Relaxed structures from a DFT study of the reaction Hf(NMe2)4 → Hf(NMe2)3* + NMe2* (dissociative adsorption) on bare β-Ga2O3(010)

They can include metastable forms and reference structures, such as a clean host or a free molecule. Learned potentials proposed many of the starting structures, and made any amorphous part.

A slab (C8Ga48H24HfN4O72), relaxed in r2SCAN+rVV10 with the first 40 atoms held:
157
Lattice="11.595 0 0 -2.9132 11.8541 0 0 0 30" pbc="T T F"
O 1.456 0.069 6.014
O 7.253 0.069 6.014
O 1.499 3.641 6.036
O 7.296 3.641 6.036
O 4.134 3.983 6
O 9.931 3.983 6
O -1.263 7.878 6
O 4.535 7.878 6
O 1.372 8.219 6.035
O 7.17 8.219 6.035
O 1.416 11.791 6.014
O 7.213 11.791 6.014
Ga 1.415 1.8 6.404
Ga 7.213 1.8 6.404
Ga -0.049 4.481 6.366
Ga 5.748 4.481 6.366
Ga 2.92 7.38 6.366
Ga 8.718 7.38 6.366
Ga 1.456 10.06 6.404
Ga 7.253 10.06 6.404
Ga 4.34 0.983 7.488
Ga 10.137 0.983 7.488
Ga 3.006 4.064 7.47
Ga 8.803 4.064 7.47
Ga -0.135 7.796 7.471
Ga 5.663 7.796 7.471
Ga -1.469 10.877 7.488
Ga 4.329 10.877 7.488
O 0.099 5.854 7.574
O 5.896 5.854 7.574
O 2.772 6.006 7.574
O 8.57 6.006 7.574
O 0.068 2.008 7.723
O 5.866 2.008 7.723
O 2.818 2.07 7.684
O 8.616 2.07 7.684
O 0.053 9.79 7.684
O 5.85 9.79 7.684
O 2.803 9.852 7.723
O 8.6 9.852 7.723
O 7.281 0.022 9.07
O 10.09 0.012 9.091
O 1.563 3.892 9.147
O 7.358 3.909 9.122
O 4.166 4.096 9.093
O 9.985 4.09 9.063
O -1.316 7.77 9.064
O 4.503 7.765 9.093
O 1.31 7.951 9.122
O 7.106 7.969 9.147
O -1.422 11.848 9.091
O 1.387 11.839 9.071
Ga 1.338 1.916 9.244
Ga 7.124 1.933 9.236
Ga 0.016 4.926 9.198
Ga 5.79 4.935 9.203
Ga 2.879 6.925 9.203
Ga 8.653 6.934 9.198
Ga 1.545 9.927 9.236
Ga 7.331 9.945 9.244
Ga 4.315 1.038 10.544
Ga 8.806 4.054 10.549
Ga 4.353 10.822 10.545
Ga 10.121 1.063 10.574
O 2.767 2.061 10.631
O 8.562 2.106 10.648
Ga 2.995 4.021 10.626
Ga -0.138 7.806 10.55
Ga 5.674 7.839 10.625
O 0.106 9.754 10.648
O 5.902 9.799 10.631
Ga -1.452 10.797 10.574
O 0.154 1.9 10.737
O 5.898 1.953 10.698
O 0.045 5.909 10.736
O 2.844 5.938 10.74
O 5.825 5.923 10.74
O 8.623 5.951 10.736
O 2.77 9.907 10.698
O 8.515 9.961 10.737
O 7.329 0.03 12.074
O 10.045 3.938 12.1
O -1.376 7.922 12.101
O 1.34 11.83 12.075
O 10.045 0.144 12.181
O 1.546 3.865 12.233
O 4.208 3.915 12.173
O 7.27 3.874 12.152
O 4.46 7.946 12.172
O 1.398 7.986 12.15
O 7.123 7.996 12.234
O -1.375 11.717 12.181
Ga 1.32 1.8 12.329
Ga 7.07 1.916 12.281
Ga 0.009 4.92 12.338
Ga 5.73 4.937 12.312
Ga 2.938 6.925 12.311
Ga 8.659 6.938 12.338
Ga 1.597 9.944 12.281
Ga 7.349 10.061 12.329
Ga 4.376 1.229 13.382
Ga 10.147 1.493 13.409
Ga 8.69 4.143 13.409
Ga -0.022 7.717 13.409
Ga -1.478 10.367 13.408
Ga 4.292 10.631 13.382
O 2.795 1.984 13.558
Ga 2.917 3.969 13.591
Ga 5.75 7.892 13.591
O 5.874 9.876 13.558
O 5.966 1.799 13.783
O 0.171 1.95 13.8
O 8.596 2.311 13.786
O 2.993 5.914 13.814
O 5.676 5.948 13.814
O 8.634 5.872 13.809
O 0.036 5.987 13.809
O 0.073 9.55 13.784
O 8.498 9.913 13.801
O 2.703 10.059 13.782
H 6.469 3.711 15.228
H 2.196 8.148 15.22
N 3.128 3.957 15.535
N 5.537 7.905 15.535
H 1.257 4.977 15.572
Hf 4.331 5.933 15.559
H 7.407 6.882 15.573
H 7.524 8.65 15.746
H 4.676 2.525 15.77
H 1.143 3.21 15.753
H 3.99 9.338 15.772
C 1.728 4.101 16.017
C 6.939 7.762 16.015
H 3.029 1.906 16.064
H 5.638 9.957 16.062
C 3.695 2.768 16.18
C 6.705 4.046 16.241
H 7.726 4.47 16.24
H 0.936 7.392 16.232
C 1.957 7.817 16.234
C 4.972 9.096 16.18
N 5.746 5.013 16.719
N 2.916 6.851 16.719
H 6.735 3.14 16.866
H 1.926 8.725 16.855
H 1.725 4.209 17.105
H 6.944 7.659 17.104
H 3.825 2.96 17.251
H 4.845 8.905 17.252
C 5.989 5.338 18.108
C 2.671 6.537 18.109
H 7.046 5.594 18.274
H 1.615 6.278 18.276
H 3.266 5.68 18.436
H 5.396 6.199 18.427
H 5.753 4.499 18.782
H 2.904 7.382 18.777

A slab (C8Ga48H24HfN4O72), relaxed in r2SCAN+rVV10 with the first 40 atoms held:
157
Lattice="11.595 0 0 -2.9132 11.8541 0 0 0 30" pbc="T T F"
O 1.456 0.069 6.014
O 7.253 0.069 6.014
O 1.499 3.641 6.036
O 7.296 3.641 6.036
O 4.134 3.983 6
O 9.931 3.983 6
O -1.263 7.878 6
O 4.535 7.878 6
O 1.372 8.219 6.035
O 7.17 8.219 6.035
O 1.416 11.791 6.014
O 7.213 11.791 6.014
Ga 1.415 1.8 6.404
Ga 7.213 1.8 6.404
Ga -0.049 4.481 6.366
Ga 5.748 4.481 6.366
Ga 2.92 7.38 6.366
Ga 8.718 7.38 6.366
Ga 1.456 10.06 6.404
Ga 7.253 10.06 6.404
Ga 4.34 0.983 7.488
Ga 10.137 0.983 7.488
Ga 3.006 4.064 7.47
Ga 8.803 4.064 7.47
Ga -0.135 7.796 7.471
Ga 5.663 7.796 7.471
Ga -1.469 10.877 7.488
Ga 4.329 10.877 7.488
O 0.099 5.854 7.574
O 5.896 5.854 7.574
O 2.772 6.006 7.574
O 8.57 6.006 7.574
O 0.068 2.008 7.723
O 5.866 2.008 7.723
O 2.818 2.07 7.684
O 8.616 2.07 7.684
O 0.053 9.79 7.684
O 5.85 9.79 7.684
O 2.803 9.852 7.723
O 8.6 9.852 7.723
O 1.486 0.016 9.071
O 7.287 0.001 9.093
O 10.093 0.005 9.093
O 1.568 3.906 9.132
O 7.361 3.89 9.129
O 4.174 4.099 9.099
O 9.981 4.084 9.059
O -1.303 7.761 9.099
O 4.486 7.776 9.06
O 1.304 7.954 9.132
O 7.106 7.97 9.129
O 1.385 11.844 9.071
Ga 1.337 1.935 9.237
Ga 7.131 1.914 9.244
Ga 0.01 4.928 9.193
Ga 5.802 4.927 9.203
Ga 2.861 6.933 9.192
Ga 8.665 6.933 9.203
Ga 1.534 9.925 9.237
Ga 7.336 9.946 9.244
Ga 4.32 1.053 10.54
Ga 8.805 4.029 10.548
Ga 5.662 7.831 10.549
Ga -1.449 10.808 10.54
Ga 10.135 1.044 10.583
O 2.784 2.095 10.617
Ga 3.006 4.052 10.629
Ga -0.135 7.809 10.629
O 0.087 9.765 10.617
Ga 4.331 10.816 10.584
O 5.935 1.908 10.727
O 0.13 1.952 10.713
O 8.565 2.069 10.666
O 0.043 5.9 10.734
O 5.84 5.93 10.729
O 8.626 5.931 10.73
O 2.829 5.961 10.734
O 5.901 9.791 10.668
O 2.741 9.909 10.714
O 8.532 9.952 10.727
O 4.284 0.026 12.075
O 10.054 3.918 12.085
O 4.412 7.942 12.085
O -1.414 11.835 12.076
O 10.03 0.087 12.187
O 1.578 3.866 12.2
O 7.28 3.851 12.153
O 4.226 4.007 12.201
O -1.355 7.853 12.202
O 1.293 7.996 12.201
O 7.185 8.009 12.153
O 4.436 11.774 12.187
Ga 1.347 1.873 12.287
Ga 7.098 1.856 12.323
Ga 0.021 4.888 12.295
Ga 5.784 4.972 12.341
Ga 8.682 6.888 12.341
Ga 2.85 6.972 12.294
Ga 1.524 9.988 12.288
Ga 7.366 10.004 12.322
Ga 4.402 1.265 13.39
Ga 10.178 1.439 13.412
Ga 8.703 4.092 13.397
Ga 5.763 7.768 13.398
Ga 4.288 10.422 13.413
Ga -1.532 10.597 13.39
O 2.829 2.034 13.545
O 0.042 9.828 13.545
Ga 2.957 4.012 13.606
Ga -0.086 7.851 13.606
O 5.981 1.838 13.813
O 0.196 1.942 13.779
O 8.621 2.258 13.763
O 8.676 5.82 13.808
O 0.111 5.896 13.802
O 2.76 5.963 13.8
O 5.792 6.04 13.808
O 5.845 9.602 13.762
O 2.675 9.92 13.779
O 8.484 10.022 13.812
H 10.364 4.458 15.233
H 4.071 7.456 15.193
N 2.856 4.05 15.549
H 4.646 5.204 15.538
Hf 1.434 5.93 15.52
H 9.813 6.665 15.537
N 0.014 7.812 15.549
H 1.424 2.514 15.814
H 1.448 9.347 15.809
H 4.881 3.496 15.936
H -2.008 8.374 15.936
H 3.099 2.004 16.07
C 4.211 4.358 16.065
C -1.342 7.509 16.064
H -0.226 9.854 16.083
C 2.388 2.827 16.211
C 3.891 7.715 16.241
C 0.488 9.032 16.213
H 10.675 3.074 16.312
C 10.568 4.17 16.268
H 3.779 8.809 16.314
N 0.165 4.849 16.728
N 2.714 7.018 16.709
H 4.788 7.433 16.815
H 9.687 4.443 16.869
H 4.153 4.595 17.132
H -1.285 7.271 17.132
H 2.307 3.006 17.285
H 0.579 8.847 17.286
C 0.404 4.522 18.12
C 2.494 7.321 18.109
H 0.339 3.439 18.297
H 2.544 8.403 18.301
H 1.396 4.844 18.443
H 1.512 6.98 18.444
H -0.337 4.999 18.78
H 3.253 6.846 18.751

A slab (C8Ga48H24HfN4O72), relaxed in r2SCAN+rVV10 with the first 40 atoms held:
157
Lattice="11.595 0 0 -2.9132 11.8541 0 0 0 30" pbc="T T F"
O 1.456 0.069 6.014
O 7.253 0.069 6.014
O 1.499 3.641 6.036
O 7.296 3.641 6.036
O 4.134 3.983 6
O 9.931 3.983 6
O -1.263 7.878 6.001
O 4.535 7.878 6.001
O 1.372 8.219 6.035
O 7.17 8.219 6.035
O 1.416 11.791 6.014
O 7.213 11.791 6.014
Ga 1.415 1.8 6.404
Ga 7.212 1.8 6.404
Ga -0.049 4.481 6.366
Ga 5.748 4.481 6.366
Ga 2.92 7.38 6.366
Ga 8.718 7.38 6.366
Ga 1.456 10.06 6.404
Ga 7.253 10.06 6.404
Ga 4.34 0.983 7.488
Ga 10.137 0.983 7.488
Ga 3.006 4.064 7.47
Ga 8.803 4.064 7.47
Ga -0.135 7.796 7.471
Ga 5.663 7.796 7.471
Ga -1.469 10.877 7.488
Ga 4.329 10.877 7.488
O 0.099 5.854 7.574
O 5.896 5.854 7.574
O 2.772 6.006 7.574
O 8.57 6.006 7.574
O 0.068 2.008 7.723
O 5.866 2.008 7.723
O 2.818 2.07 7.684
O 8.616 2.07 7.684
O 0.053 9.79 7.684
O 5.85 9.79 7.684
O 2.803 9.852 7.722
O 8.6 9.852 7.722
O 4.189 4.073 9.039
O 4.489 7.799 9.041
O 1.497 0 9.074
O 4.291 0.008 9.113
O 1.56 3.89 9.089
O 7.353 3.882 9.127
O 9.972 4.09 9.06
O -1.305 7.783 9.117
O 7.124 7.979 9.127
O 4.362 11.817 9.135
O 7.185 11.847 9.074
Ga 1.337 1.912 9.226
Ga 0.004 4.926 9.185
Ga 5.803 4.918 9.19
Ga 8.671 6.917 9.221
Ga 2.863 6.969 9.17
O 1.3 7.991 9.152
Ga 7.345 9.949 9.249
Ga 1.552 9.957 9.232
Ga 7.122 1.878 9.259
Ga 2.997 4.034 10.511
Ga 8.766 4.004 10.54
Ga 5.681 7.843 10.521
Ga 10.108 1.032 10.56
O 2.77 2.055 10.63
O 8.554 2.051 10.618
Ga -0.133 7.811 10.641
Ga -1.459 10.846 10.572
Ga 4.315 1.02 10.651
O 0.128 1.894 10.692
O 5.928 1.875 10.743
O -0.005 5.9 10.724
O 2.801 5.947 10.66
O 5.885 5.946 10.684
O 0.093 9.786 10.705
O 5.912 9.812 10.677
O 2.733 9.952 10.738
O 8.534 9.982 10.748
Ga 4.347 10.844 10.701
O 8.685 5.937 10.77
O 1.531 3.857 11.995
O 4.255 4.021 12.007
O 4.422 7.894 12.007
O 7.248 3.849 12.145
O 9.99 3.788 12.07
O 7.214 8.008 12.127
O -1.366 11.823 12.148
O 4.278 0.046 12.231
O 9.994 0.12 12.191
Ga -0.055 4.788 12.231
O 1.332 7.958 12.194
Ga 1.511 9.974 12.225
Ga 1.336 1.894 12.265
Ga 5.777 5.007 12.302
Ga 2.904 6.898 12.252
O -1.27 7.935 12.327
Ga 7.324 10.023 12.338
O 4.354 11.798 12.325
Ga 6.928 1.884 12.403
Ga 8.737 6.943 12.377
Ga 10.115 1.577 13.312
Ga 2.918 4.13 13.309
Ga 5.752 7.776 13.333
Ga 8.658 4.13 13.398
Ga -1.488 10.481 13.384
O 2.786 2.324 13.643
Ga 0.119 7.436 13.585
Ga 4.205 1.159 13.732
O 0.158 1.993 13.715
O 2.824 5.863 13.738
O 5.827 9.604 13.654
O 2.711 9.713 13.743
O 8.553 2.306 13.831
O -0.064 5.664 13.768
O 8.647 5.85 13.822
O 5.762 6.052 13.786
O 0.188 10.024 13.809
O 8.507 9.968 13.795
Ga 4.324 10.664 13.779
O 5.815 1.908 13.852
H 1.653 0.748 14.806
N 0.567 8.026 15.401
Hf 1.597 10.082 15.428
N 3.67 0.28 15.473
C 2.181 0.234 15.616
H -1.435 8.779 15.562
H 7.048 1.182 15.662
N 3.949 10.93 15.663
H -1.11 11.066 15.741
H 2.395 7.003 15.752
H 0.967 5.996 15.88
H -1.25 7.084 16.001
H 4.269 8.849 16.04
C 1.361 6.991 16.101
C -0.767 8.066 16.056
H 5.728 9.838 16.133
H 5.23 1.492 16.244
C 7.347 0.328 16.268
H 8.444 0.321 16.322
H 3.625 2.197 16.38
C 4.656 9.828 16.354
H 1.88 0.763 16.523
C 4.193 1.265 16.46
H -0.661 8.344 17.107
H 1.318 7.173 17.176
H 6.968 0.428 17.291
H 4.52 9.926 17.43
H 4.106 0.886 17.479
N 1.577 9.844 17.51
H -0.235 10.946 17.669
H 3.121 8.452 17.93
C 0.483 10.409 18.285
C 2.394 9.081 18.437
H -0.076 9.627 18.821
H 1.767 8.416 19.05
H 2.934 9.735 19.14
H 0.849 11.11 19.051

A slab (C8Ga48H24HfN4O72), relaxed in r2SCAN+rVV10 with the first 40 atoms held:
157
Lattice="11.595 0 0 -2.9132 11.8541 0 0 0 30" pbc="T T F"
O 1.456 0.069 6.014
O 7.253 0.069 6.014
O 1.499 3.641 6.036
O 7.296 3.641 6.036
O 4.134 3.983 6
O 9.931 3.983 6
O -1.263 7.878 6
O 4.535 7.878 6
O 1.372 8.219 6.035
O 7.17 8.219 6.035
O 1.416 11.791 6.014
O 7.213 11.791 6.014
Ga 1.415 1.8 6.404
Ga 7.213 1.8 6.404
Ga -0.049 4.481 6.366
Ga 5.748 4.481 6.366
Ga 2.92 7.38 6.366
Ga 8.718 7.38 6.366
Ga 1.456 10.06 6.404
Ga 7.253 10.06 6.404
Ga 4.34 0.983 7.488
Ga 10.137 0.983 7.488
Ga 3.006 4.064 7.47
Ga 8.803 4.064 7.47
Ga -0.135 7.796 7.471
Ga 5.663 7.796 7.471
Ga -1.469 10.877 7.488
Ga 4.329 10.877 7.488
O 0.099 5.854 7.574
O 5.896 5.854 7.574
O 2.772 6.006 7.574
O 8.57 6.006 7.574
O 0.068 2.008 7.723
O 5.866 2.008 7.723
O 2.818 2.07 7.684
O 8.616 2.07 7.684
O 0.053 9.79 7.684
O 5.85 9.79 7.684
O 2.803 9.852 7.723
O 8.6 9.852 7.723
O 4.171 4.088 9.039
O 9.976 4.104 9.047
O 4.466 7.793 9.043
O 1.513 0.014 9.052
O 4.302 -0.001 9.116
O 10.105 0.013 9.116
O 1.526 3.885 9.123
O 7.356 3.886 9.106
O -1.325 7.798 9.08
O 7.093 7.982 9.101
Ga -0.008 4.948 9.195
Ga 5.798 4.906 9.182
Ga 2.859 6.936 9.19
Ga 8.64 6.941 9.2
O 1.305 7.999 9.176
Ga 1.576 9.964 9.204
Ga 7.318 9.966 9.238
O 4.357 11.794 9.153
Ga 1.321 1.916 9.264
Ga 7.146 1.862 9.259
Ga 2.984 3.985 10.521
Ga 8.755 4.02 10.514
Ga 5.665 7.825 10.517
Ga 4.33 1.046 10.64
O 2.796 2.049 10.576
O 8.562 2.052 10.603
Ga -0.17 7.835 10.567
Ga -1.514 10.916 10.557
Ga 10.08 1.006 10.678
O 5.951 1.87 10.744
O 2.774 5.913 10.685
O 5.848 5.93 10.678
O 0.033 5.969 10.725
O 8.711 5.987 10.745
O 0.057 9.779 10.694
O 5.898 9.785 10.674
O 8.553 9.919 10.715
O 2.729 9.95 10.749
Ga 4.355 10.848 10.747
O 0.156 1.758 10.774
O 1.467 3.762 12.039
O 10.008 3.898 11.959
O 4.224 3.984 12.02
O 4.421 7.873 12.025
O 7.257 3.893 12.071
O 7.199 7.946 12.081
Ga 1.415 10.017 12.101
O 4.292 0.042 12.224
Ga -0.037 4.809 12.211
O -1.375 11.689 12.22
O 7.054 11.836 12.241
Ga 5.759 4.97 12.292
Ga 2.941 6.837 12.284
Ga 7.338 9.93 12.306
Ga 6.955 1.914 12.412
Ga 8.748 6.939 12.37
O -1.233 8.029 12.361
O 1.482 8.047 12.367
O 4.343 11.789 12.363
Ga 1.138 1.774 12.462
Ga -1.436 10.063 13.15
Ga 2.872 4.047 13.308
Ga 8.721 4.117 13.306
Ga 5.757 7.715 13.336
O 8.519 2.322 13.629
Ga 0.2 7.431 13.627
Ga 4.189 1.136 13.749
O 2.702 2.239 13.663
O 5.898 9.505 13.673
O 8.554 9.765 13.745
O 0.293 9.951 13.733
Ga 9.915 1.106 13.754
O 5.767 1.958 13.82
O -0.058 5.682 13.754
O 2.798 5.786 13.755
O 8.682 5.834 13.795
O 5.75 5.999 13.787
O -0.059 1.827 13.855
Ga 4.74 10.887 13.934
O 3.177 10.179 14.604
H -1.233 11.646 15.031
N 8.861 0.068 15.134
H 7.425 10.408 15.347
N 3.72 0.257 15.502
H 7.385 1.556 15.484
N 0.484 7.992 15.488
Hf 1.5 10.02 15.46
H -1.447 8.916 15.628
C 2.267 0.32 15.782
H 1.903 1.349 15.764
H 2.228 6.827 15.797
H -1.443 7.181 15.935
C 8.112 0.97 16.042
C 6.802 11.045 15.971
H 0.725 5.98 16.131
C -0.87 8.104 16.086
C 1.231 6.946 16.224
H 5.476 1.068 16.364
H 4.077 2.145 16.417
C 4.4 1.101 16.513
H 8.8 1.649 16.557
H 6.185 10.426 16.631
H 7.438 11.678 16.6
H 7.609 0.363 16.804
H -0.859 11.739 16.767
H 3.904 9.592 17.132
H -0.791 8.29 17.161
H 1.304 7.23 17.278
H 4.162 0.752 17.521
N 1.852 9.924 17.475
C 3.199 9.68 17.962
H -0.091 10.215 18.231
H 3.254 8.748 18.544
C 0.923 10.002 18.578
H 3.546 10.494 18.617
H 0.887 9.063 19.153
H 1.202 10.798 19.286

A slab (C8Ga48H24HfN4O72), relaxed in r2SCAN+rVV10 with the first 40 atoms held:
157
Lattice="11.595 0 0 -2.9132 11.8541 0 0 0 30" pbc="T T F"
O 1.456 0.069 6.014
O 7.253 0.069 6.014
O 1.499 3.641 6.036
O 7.296 3.641 6.036
O 4.134 3.983 6
O 9.931 3.983 6
O -1.263 7.878 6
O 4.535 7.878 6
O 1.372 8.219 6.035
O 7.17 8.219 6.035
O 1.416 11.791 6.014
O 7.213 11.791 6.014
Ga 1.415 1.8 6.404
Ga 7.213 1.8 6.404
Ga -0.049 4.481 6.366
Ga 5.748 4.481 6.366
Ga 2.92 7.38 6.366
Ga 8.718 7.38 6.366
Ga 1.456 10.06 6.404
Ga 7.253 10.06 6.404
Ga 4.34 0.983 7.488
Ga 10.137 0.983 7.488
Ga 3.006 4.064 7.47
Ga 8.803 4.064 7.47
Ga -0.135 7.796 7.471
Ga 5.663 7.796 7.471
Ga -1.469 10.877 7.488
Ga 4.329 10.877 7.488
O 0.099 5.854 7.574
O 5.896 5.854 7.574
O 2.772 6.006 7.574
O 8.57 6.006 7.574
O 0.068 2.008 7.723
O 5.866 2.008 7.723
O 2.818 2.07 7.684
O 8.616 2.07 7.684
O 0.053 9.79 7.684
O 5.85 9.79 7.684
O 2.803 9.852 7.723
O 8.6 9.852 7.723
O 4.179 4.098 9.039
O 9.981 4.091 9.04
O 4.459 7.793 9.041
O 1.509 0.008 9.063
O 4.3 0 9.12
O 10.109 0.016 9.116
O 1.547 3.89 9.114
O 7.361 3.88 9.106
O -1.344 7.806 9.066
O 7.089 7.984 9.1
Ga 0 4.927 9.183
Ga 5.808 4.909 9.183
Ga 2.848 6.936 9.197
Ga 8.628 6.936 9.196
O 1.294 7.999 9.182
Ga 1.58 9.961 9.21
Ga 7.322 9.97 9.236
O 4.363 11.792 9.153
Ga 1.333 1.915 9.259
Ga 7.15 1.861 9.257
Ga 3.001 4.005 10.525
Ga 8.77 4.014 10.514
Ga 5.658 7.828 10.509
Ga 4.334 1.05 10.645
O 8.566 2.047 10.615
O 2.804 2.064 10.581
Ga -0.22 7.821 10.56
Ga -1.487 10.879 10.558
Ga 10.099 1.015 10.672
O 5.961 1.865 10.744
O 2.791 5.938 10.713
O 5.867 5.939 10.676
O 0.065 5.959 10.695
O 8.709 5.967 10.728
O 0.07 9.772 10.705
O 5.911 9.78 10.673
O 8.564 9.924 10.71
Ga 4.365 10.843 10.747
O 0.144 1.831 10.752
O 2.735 9.952 10.751
O 1.5 3.795 12.047
O 10.039 3.909 11.958
O 4.255 3.985 12.013
O 4.455 7.883 12.038
O 7.287 3.893 12.072
O 7.253 7.953 12.098
Ga 1.419 10.018 12.11
O 4.311 0.047 12.235
Ga -0.017 4.844 12.203
O -1.339 11.817 12.152
O 7.095 11.833 12.229
Ga 5.788 4.972 12.288
Ga 2.958 6.869 12.318
O -1.188 7.904 12.292
Ga 7.38 9.922 12.295
Ga 1.16 1.863 12.422
Ga 6.996 1.909 12.395
Ga 8.785 6.913 12.356
O 4.374 11.782 12.363
O 1.541 8.11 12.487
Ga 2.92 4.071 13.32
Ga 8.752 4.11 13.308
Ga 5.803 7.715 13.335
Ga -1.432 10.452 13.337
O 8.565 2.313 13.616
Ga 0.155 7.452 13.619
Ga 9.957 1.098 13.744
Ga 4.231 1.166 13.75
O 2.743 2.268 13.672
O 5.947 9.508 13.678
O 8.616 9.811 13.741
O 5.818 1.965 13.814
O 0.047 5.682 13.761
O 2.891 5.8 13.782
O 8.74 5.824 13.802
O 5.818 5.998 13.784
O 0.266 10.034 13.767
O 0.002 1.778 13.857
Ga 4.774 10.883 13.937
O 3.208 10.198 14.626
N 8.904 0.068 15.133
H -1.221 11.756 15.17
H 7.435 10.38 15.362
N 3.781 0.292 15.522
H 7.451 1.578 15.481
N 0.448 8.025 15.479
Hf 1.519 10.028 15.461
H -1.472 8.963 15.646
H 2.172 6.818 15.737
H 2.024 1.472 15.811
C 2.352 0.433 15.865
C 8.177 0.989 16.039
H -1.474 7.234 15.97
C 6.834 11.041 15.978
H 0.665 6.015 16.138
C -0.891 8.154 16.102
C 1.196 6.969 16.2
H 5.6 1.01 16.326
H 4.268 2.163 16.418
C 4.534 1.103 16.509
H 8.878 1.666 16.537
H 7.489 11.67 16.593
H 6.208 10.447 16.654
H 7.676 0.398 16.813
H 2.161 0.04 16.871
H 3.901 9.624 17.145
H 1.314 7.263 17.248
H -0.793 8.344 17.176
H 4.31 0.769 17.525
N 1.844 9.937 17.478
C 3.195 9.721 17.972
H -0.102 10.224 18.229
H 3.26 8.804 18.574
C 0.914 10.028 18.58
H 3.529 10.555 18.609
H 0.886 9.1 19.171
H 1.186 10.839 19.273

A slab (C8Ga48H24HfN4O72), relaxed in r2SCAN+rVV10 with the first 40 atoms held:
157
Lattice="11.595 0 0 -2.9132 11.8541 0 0 0 30" pbc="T T F"
O 1.456 0.069 6.014
O 7.253 0.069 6.014
O 1.499 3.641 6.036
O 7.296 3.641 6.036
O 4.134 3.983 6
O 9.931 3.983 6
O -1.263 7.878 6.001
O 4.535 7.878 6.001
O 1.372 8.219 6.035
O 7.17 8.219 6.035
O 1.416 11.791 6.014
O 7.213 11.791 6.014
Ga 1.415 1.8 6.404
Ga 7.212 1.8 6.404
Ga -0.049 4.481 6.366
Ga 5.748 4.481 6.366
Ga 2.92 7.38 6.366
Ga 8.718 7.38 6.366
Ga 1.456 10.06 6.404
Ga 7.253 10.06 6.404
Ga 4.34 0.983 7.488
Ga 10.137 0.983 7.488
Ga 3.006 4.064 7.47
Ga 8.803 4.064 7.47
Ga -0.135 7.796 7.471
Ga 5.663 7.796 7.471
Ga -1.469 10.877 7.488
Ga 4.329 10.877 7.488
O 0.099 5.854 7.574
O 5.896 5.854 7.574
O 2.772 6.006 7.574
O 8.57 6.006 7.574
O 0.068 2.008 7.723
O 5.866 2.008 7.723
O 2.818 2.07 7.684
O 8.616 2.07 7.684
O 0.053 9.79 7.684
O 5.85 9.79 7.684
O 2.803 9.852 7.722
O 8.6 9.852 7.722
O 4.18 4.096 9.038
O 9.981 4.09 9.039
O 4.46 7.793 9.04
O 1.508 0.007 9.064
O 4.299 0.001 9.118
O 10.108 0.016 9.116
O 1.547 3.889 9.113
O 7.361 3.88 9.105
O -1.343 7.804 9.067
O 7.091 7.984 9.101
Ga 0 4.927 9.183
Ga 5.808 4.909 9.184
Ga 2.848 6.938 9.194
Ga 8.63 6.935 9.197
O 1.293 7.999 9.179
Ga 1.578 9.962 9.207
Ga 7.323 9.97 9.238
O 4.362 11.792 9.153
Ga 1.331 1.915 9.259
Ga 7.149 1.86 9.257
Ga 3 4.005 10.522
Ga 8.77 4.012 10.513
Ga 5.66 7.829 10.509
Ga 4.331 1.052 10.642
O 8.564 2.045 10.615
O 2.801 2.066 10.579
Ga -0.218 7.82 10.563
Ga -1.488 10.883 10.563
Ga 10.095 1.011 10.674
O 5.959 1.865 10.743
O 2.792 5.937 10.707
O 5.865 5.938 10.677
O 0.064 5.957 10.696
O 8.707 5.964 10.728
O 0.066 9.775 10.701
O 5.911 9.781 10.672
O 8.563 9.928 10.714
O 2.733 9.952 10.748
Ga 4.363 10.84 10.746
O 0.14 1.83 10.751
O 1.493 3.796 12.047
O 10.034 3.907 11.959
O 4.249 3.986 12.015
O 4.455 7.886 12.036
O 7.28 3.888 12.073
O 7.256 7.953 12.1
Ga 1.413 10.019 12.104
O 4.306 0.049 12.229
Ga -0.024 4.846 12.205
O -1.34 11.825 12.156
O 7.093 11.833 12.235
Ga 5.783 4.969 12.289
Ga 2.959 6.871 12.31
O -1.188 7.9 12.291
Ga 7.386 9.922 12.301
Ga 1.151 1.869 12.42
Ga 6.987 1.906 12.397
Ga 8.787 6.91 12.357
O 4.369 11.778 12.365
O 1.534 8.105 12.467
Ga 2.911 4.076 13.321
Ga 8.744 4.107 13.308
Ga 5.803 7.713 13.334
Ga -1.429 10.47 13.351
O 8.557 2.31 13.619
Ga 0.162 7.451 13.615
Ga 4.216 1.163 13.746
O 2.732 2.272 13.677
O 5.953 9.505 13.679
O 8.621 9.819 13.749
Ga 9.949 1.097 13.752
O 5.804 1.961 13.811
O 0.031 5.681 13.764
O 2.873 5.807 13.773
O 8.727 5.821 13.801
O 5.803 5.997 13.783
O 0.273 10.032 13.756
O -0.003 1.777 13.859
Ga 4.773 10.874 13.935
O 3.217 10.18 14.636
N 8.893 0.063 15.135
H 1.769 1.076 15.329
H 7.434 10.387 15.374
N 3.768 0.277 15.518
H 7.434 1.569 15.464
N 0.453 8.024 15.475
Hf 1.522 10.031 15.463
H -1.537 8.809 15.585
H -1.075 11.176 15.601
C 2.319 0.283 15.845
H 2.243 6.919 15.76
C 8.137 0.968 16.035
H -1.399 7.105 15.994
C 6.817 11.038 15.986
H 0.777 6.013 16.085
C -0.897 8.075 16.087
H 5.513 1.223 16.241
C 1.244 6.995 16.192
C 4.459 1.155 16.493
H 4.04 2.166 16.461
H 8.823 1.631 16.573
H 6.187 10.432 16.646
H 7.456 11.667 16.617
H 7.604 0.362 16.777
H 2.186 0.402 16.924
H -0.827 8.325 17.151
H 3.887 9.599 17.215
H 1.311 7.265 17.25
H 4.349 0.759 17.506
N 1.829 9.95 17.483
C 3.156 9.705 18.02
H -0.138 10.282 18.155
C 0.859 10.063 18.547
H 3.184 8.782 18.618
H 3.487 10.528 18.673
H 0.786 9.136 19.137
H 1.121 10.869 19.25
